Relaxed structures from a DFT study of the reaction O-Hf(NEtMe)3* + H2S → O-Hf(NEtMe)2(SH)* + HNEtMe (co-reactant's ligand exchange; following O-H* + Hf(NEtMe)4 → O-Hf(NEtMe)3* + HNEtMe; the grafted Hf is bonded to one O and one OH of the surface) on α-cristobalite SiO2(101) with 4.9 single silanols per nm²

They can include metastable forms and reference structures, such as a clean host or a free molecule. Learned potentials proposed many of the starting structures, and made any amorphous part.

A slab (C6H32HfN2O64SSi32), relaxed in r2SCAN+rVV10 with the first 40 atoms held:
138
Lattice="12.8567 0 0 -2.0524 12.6918 0 0 0 27.5" pbc="T T F"
H 7.08 2.814 6
H 3.353 5.987 6
H -0.375 9.16 6
H 8.755 12.333 6
H 1.73 0.184 6.474
H 10.859 3.357 6.474
H 7.132 6.53 6.474
H 3.405 9.703 6.474
O 5.86 1.102 7.332
O 2.133 4.275 7.332
O 11.262 7.448 7.332
O 7.535 10.621 7.332
Si 6.589 2.542 7.355
Si 2.862 5.715 7.355
Si -0.866 8.888 7.355
Si 8.264 12.061 7.355
Si 2.254 0.294 7.843
O 9.266 0.518 7.774
Si 11.383 3.467 7.843
O 5.539 3.691 7.774
Si 7.656 6.64 7.843
O 1.812 6.864 7.774
Si 3.929 9.813 7.843
O 10.942 10.037 7.774
O 0 2.816 7.898
O 9.129 5.989 7.898
O 5.402 9.162 7.898
O 1.675 12.335 7.898
Si 5.232 0.017 8.345
O 2.383 1.84 8.29
Si 1.505 3.19 8.345
O 11.512 5.013 8.29
Si 10.634 6.363 8.345
O 7.785 8.186 8.29
Si 6.907 9.536 8.345
O 4.058 11.358 8.29
O 7.806 2.577 8.414
O 4.078 5.75 8.414
O 0.351 8.923 8.414
O 9.48 12.096 8.414
Si 1.651 8.062 8.85
Si 9.105 1.719 8.851
O 10.407 2.675 8.865
Si 5.379 4.893 8.851
O 6.68 5.851 8.862
O 2.951 9.022 8.863
Si 10.781 11.238 8.856
O -0.776 12.196 8.863
O 5.227 0.693 9.81
O 1.52 3.816 9.83
O 10.654 7 9.827
O 6.91 10.189 9.823
O 8.913 1.138 10.349
O 1.475 7.442 10.33
O 5.207 4.321 10.35
O 10.598 10.664 10.355
Si 4.539 0.46 11.249
O 5.471 8.522 11.242
O 1.705 11.736 11.195
O 0.049 2.187 11.285
Si 0.853 3.594 11.28
O 9.202 5.346 11.258
Si 9.987 6.763 11.272
Si 6.259 9.934 11.271
O 3.556 1.674 11.639
O -0.155 4.82 11.59
O 8.97 7.973 11.602
O 5.227 11.121 11.651
Si 9.402 1.35 11.879
Si 5.678 4.548 11.883
Si 1.944 7.701 11.858
Si 11.088 10.869 11.89
O 10.864 0.727 12.127
O 2.074 9.279 12.139
O -0.299 10.258 12.13
O 7.141 3.921 12.153
O 5.81 6.116 12.245
O 3.413 7.093 12.151
O 5.738 0.466 12.345
O 9.516 2.914 12.255
Si 1.256 10.66 12.335
O -1.662 12.436 12.264
Si 12.409 1.114 12.401
O 2.005 3.629 12.41
Si 8.69 4.295 12.387
O 11.144 6.787 12.403
Si 4.958 7.478 12.379
O 7.429 9.965 12.387
Si -0.377 5.937 12.743
Si 8.751 9.102 12.745
Si 4.994 12.304 12.72
O 8.336 0.573 12.828
Si 3.34 2.799 12.802
O 4.615 3.8 12.834
O 0.883 6.948 12.823
O 10.028 10.085 12.833
O 5.189 8.158 13.846
O 1.637 11.29 13.751
O -0.248 1.768 13.877
O 8.923 4.95 13.861
H 6.201 1.91 14.155
O 3.053 2.158 14.246
H 9.834 4.922 14.186
O -0.706 5.215 14.166
H 6.104 8.142 14.162
O 8.378 8.395 14.166
O 4.592 11.672 14.197
H -0.269 4.376 14.35
H 0.55 1.52 14.362
H 8.818 7.567 14.383
H 4.95 10.808 14.438
H 2.551 8.7 14.708
H 3.77 1.798 14.835
C 6.168 1.976 15.241
Hf 2.44 11.852 15.448
H 5.959 3.025 15.483
H 7.166 1.734 15.633
C 2.128 8.564 15.705
N 5.151 1.089 15.787
H 1.938 7.498 15.839
H 1.168 9.084 15.757
S 0.124 11.945 16.366
N 3.388 10.49 16.604
H 4.036 8.504 16.685
C 3.097 9.073 16.757
H 2.994 2.245 17.129
H 4.33 3.402 17.05
C 4.945 1.334 17.223
H 5.399 10.334 17.244
H 4.727 11.966 17.3
C 3.986 2.478 17.518
C 4.488 10.91 17.456
H 4.549 0.419 17.699
H 5.919 1.509 17.703
H 0.383 12.092 17.676
H 2.695 8.885 17.764
H 4.255 10.772 18.521
H 3.907 2.653 18.593
